Relaxed surfaces of Gd2NiO4 (I4/mmm)

Miller indices refer to the conventional cell with roughly a = 3.8 Å, c = 12.0 Å. A slab's termination, or an adsorbate's site, needn't be the most stable one. Unless it was free, the lattice is the bulk crystal's, which may come from another functional.

A (110) slab (8 Gd, 4 Ni and 16 O atoms), relaxed in r2SCAN+U with the first 12 atoms held:
28
Lattice="5.3721 0 0 -2.686 5.9575 0 0 0 26.1255" pbc="T T F"
Ni 2.686 0 11.72
Gd 0 1.614 11.72
O 2.686 2.15 11.72
O 0 3.808 11.72
Gd 2.686 4.343 11.72
O 1.343 0 13.063
O 4.029 0 13.063
Ni 0 0 14.406
Gd 2.686 1.614 14.406
O 0 2.15 14.406
O 2.686 3.808 14.406
Gd 0 4.343 14.406
O 3.424 0 7.947
Ni 5.21 0 8.908
Gd 2.828 1.667 9.249
Gd 0.142 4.29 9.249
O -0.181 2.079 9.275
O 2.505 3.878 9.275
O 1.412 0 10.169
O 4.158 0 10.523
O 1.472 0 15.602
O 4.098 0 15.956
Gd 0.142 1.667 16.877
O 2.505 2.079 16.851
O -0.181 3.878 16.851
Gd 2.828 4.29 16.877
Ni 2.524 0 17.217
O 0.739 0 18.178

A (110) slab (8 Gd, 4 Ni and 16 O atoms), relaxed in r2SCAN+U with the first 14 atoms held:
28
Lattice="5.3721 0 0 -2.686 5.9575 0 0 0 24.7823" pbc="T T F"
O 1.343 0 10.376
O 4.029 0 10.376
Ni 2.686 0 11.72
Gd 0 1.614 11.72
O 2.686 2.15 11.72
O 0 3.808 11.72
Gd 2.686 4.343 11.72
O 1.343 0 13.063
O 4.029 0 13.063
Ni 0 0 14.406
Gd 2.686 1.614 14.406
O 0 2.15 14.406
O 2.686 3.808 14.406
Gd 0 4.343 14.406
O 1.453 0 7.914
O 3.919 0 7.914
Ni 0 0 9.013
Gd 2.686 1.595 9.048
Gd 0 4.362 9.048
O 0 2.078 9.348
O 2.686 3.879 9.348
O 1.34 0 15.815
O 4.032 0 15.815
Gd 0 1.698 16.758
O 2.686 2.102 16.832
O 0 3.856 16.832
Gd 2.686 4.259 16.758
Ni 2.686 0 17.266

A (101) slab (12 Gd, 6 Ni and 24 O atoms), relaxed in r2SCAN+U with the first 14 atoms held:
42
Lattice="6.535 0 0 2.208 7.2698 0 0 0 25.585" pbc="T T F"
Ni 5.431 0.336 11.309
O 5.983 2.153 11.309
Ni 6.535 3.971 11.309
O 7.087 5.788 11.309
O 1.96 3.375 11.962
O 3.064 7.01 11.962
Gd 3.959 2.768 12.629
Gd 5.063 6.403 12.629
O 4.879 0.504 13.119
O 5.983 4.139 13.119
Gd 6.903 1.874 13.609
Gd 8.007 5.509 13.609
O 2.367 1.267 14.276
O 3.471 4.902 14.276
Ni 1.293 3.58 7.736
Ni 2.397 7.215 7.736
O 6.884 1.881 7.752
O 7.988 5.516 7.752
O 2.878 3.097 8.863
O 3.982 6.732 8.863
Gd 4.997 2.453 9.195
Gd 6.101 6.088 9.195
O 5.628 0.277 9.33
O 6.732 3.912 9.33
Gd 1.508 1.525 10.01
Gd 2.612 5.16 10.01
O 3.455 0.936 10.838
O 4.559 4.571 10.838
O 4.832 2.504 14.948
O 5.936 6.138 14.948
Ni 4.294 0.683 14.997
Ni 5.398 4.317 14.997
O 6.3 0.078 15.331
O 7.404 3.713 15.331
Gd 2.786 3.131 16.216
Gd 3.89 6.766 16.216
Gd 5.95 2.161 16.952
Gd 7.054 5.795 16.952
O 4.223 0.699 17.124
O 5.327 4.334 17.124
O 1.447 1.551 17.199
O 2.551 5.186 17.199

A (103) slab (16 Gd, 8 Ni and 32 O atoms), relaxed in r2SCAN+U with the first 22 atoms held:
56
Lattice="7.5977 0 0 1.9001 8.2439 0 0 0 26.361" pbc="T T F"
Gd 3.799 8.098 11.551
Gd 7.598 8.098 11.551
Ni 1.9 5.618 11.808
O 3.799 5.618 11.808
Ni 5.699 5.618 11.808
O 7.598 5.618 11.808
Gd 3.799 3.138 12.065
Gd 7.598 3.138 12.065
O 1.899 1.439 13.067
O 5.698 1.439 13.067
O 1.899 4.305 13.18
O 5.698 4.305 13.18
O 1.9 7.172 13.294
O 5.699 7.172 13.294
Gd 3.799 5.472 14.296
Gd 7.598 5.472 14.296
Ni 1.899 2.992 14.553
O 3.799 2.992 14.553
Ni 5.698 2.992 14.553
O 7.597 2.992 14.553
Gd 3.798 0.513 14.81
Gd 7.597 0.513 14.81
O 7.549 1.476 7.654
O 3.831 3.362 8.163
O 7.5 4.024 8.318
Gd 1.683 2.573 8.514
Gd 5.888 2.435 8.7
Ni 0.037 0.129 9.003
O 7.537 8.131 9.047
Ni 3.774 0.141 9.239
O 1.957 0.474 9.238
Gd 7.599 5.768 9.434
Gd 3.803 5.158 9.49
O 2.062 6.639 9.997
O 5.537 6.591 9.989
O 2.021 3.829 10.478
O 5.527 3.842 10.53
O 7.415 1.313 10.739
O 3.895 1.1 10.965
O 3.702 7.51 15.396
O 7.78 7.297 15.622
O 2.071 4.769 15.831
O 5.577 4.781 15.883
O 2.061 2.02 16.372
O 5.536 1.971 16.364
Gd 7.596 2.842 16.927
Gd 3.795 3.452 16.871
Ni 1.924 0.225 17.122
O 5.641 8.137 17.123
O 7.658 0.479 17.314
Ni 5.661 0.238 17.358
Gd 1.71 6.176 17.661
Gd 5.915 6.037 17.847
O 7.695 4.587 18.043
O 3.767 5.248 18.198
O 7.647 7.135 18.707

A (102) slab (28 Gd, 14 Ni and 56 O atoms), relaxed in r2SCAN+U with the first 36 atoms held:
98
Lattice="7.5977 0 0 0.0009 14.1312 0 0 0 27.4822" pbc="T T F"
O 0 8.234 11.785
O 3.799 8.234 11.785
Gd 0 1.619 12.072
Gd 3.798 1.619 12.072
Gd 1.9 12.429 12.207
Gd 5.699 12.429 12.207
O 1.899 5.814 12.495
O 5.698 5.814 12.495
O 1.899 2.981 12.94
O 5.698 2.981 12.94
Ni 0 10.046 12.94
O 1.899 10.046 12.94
Ni 3.799 10.046 12.94
O 5.698 10.046 12.94
O 1.899 0.147 13.386
O 5.698 0.147 13.386
Gd 1.899 7.664 13.674
Gd 5.698 7.664 13.674
Gd 3.798 4.342 13.808
Gd 7.597 4.342 13.808
O 3.799 11.859 14.096
O 7.598 11.859 14.096
Ni 1.899 1.959 14.542
O 3.798 1.959 14.542
Ni 5.698 1.959 14.542
O 7.597 1.959 14.542
O 3.799 9.025 14.542
O 7.597 9.025 14.542
O 3.798 6.191 14.988
O 7.597 6.191 14.988
Gd 3.799 13.708 15.275
Gd 7.598 13.708 15.275
Gd 1.899 10.386 15.41
Gd 5.698 10.386 15.41
O 1.899 3.772 15.698
O 5.698 3.772 15.698
O 3.786 5.889 8.126
O 7.587 6.562 8.149
O 3.753 13.254 8.058
O 0.017 1.045 8.2
Ni 1.871 6.325 8.181
Ni 5.71 6.278 8.185
O 3.722 1.737 8.26
Gd 5.477 0.333 8.769
Gd 2.104 0.283 8.906
Gd 3.777 3.735 8.911
Gd 0.008 3.076 9.126
O 5.885 4.602 9.282
O 1.698 4.676 9.332
Ni 3.795 12.192 9.635
O 1.844 11.886 9.739
O 1.985 7.548 9.757
O 5.594 7.454 9.786
O 5.75 12.431 9.8
Ni 0.008 12.269 9.853
O 1.688 2.036 10.415
O 5.882 1.978 10.407
Gd 0.006 6.369 10.449
Gd 3.76 6.424 10.624
Gd 1.887 9.571 10.628
Gd 5.681 9.431 10.693
O 3.873 10.819 11.061
O 7.502 10.76 11.05
O 3.626 13.759 11.053
O 3.794 3.978 11.228
Ni 1.876 3.999 11.271
Ni 5.709 3.996 11.261
O 0.088 13.566 11.35
O 7.589 4.036 11.398
O 5.703 7.935 16.116
O 5.627 12.56 16.148
O 1.902 8.018 16.231
Ni 3.816 7.993 16.229
Ni 7.587 7.994 16.236
O 1.848 1.196 16.426
O 5.763 1.246 16.427
O 2.032 12.392 16.416
Gd 0.006 2.566 16.805
Gd 3.81 2.459 16.852
Gd 1.933 5.523 16.891
Gd 5.69 5.61 17.003
O 3.979 9.98 17.046
O 7.441 10.028 17.047
Ni 5.695 13.879 17.632
O 0.031 4.539 17.667
O 3.784 4.463 17.675
O 7.548 13.777 17.69
O 3.854 0.033 17.753
Ni 1.901 13.955 17.854
O 3.932 7.343 18.223
O 7.466 7.413 18.258
Gd 5.689 8.879 18.357
Gd 1.913 8.353 18.497
Gd 3.613 11.748 18.536
Gd 0.201 11.694 18.65
O 1.956 10.285 19.157
O 5.683 10.945 19.248
O 1.933 12.865 19.415
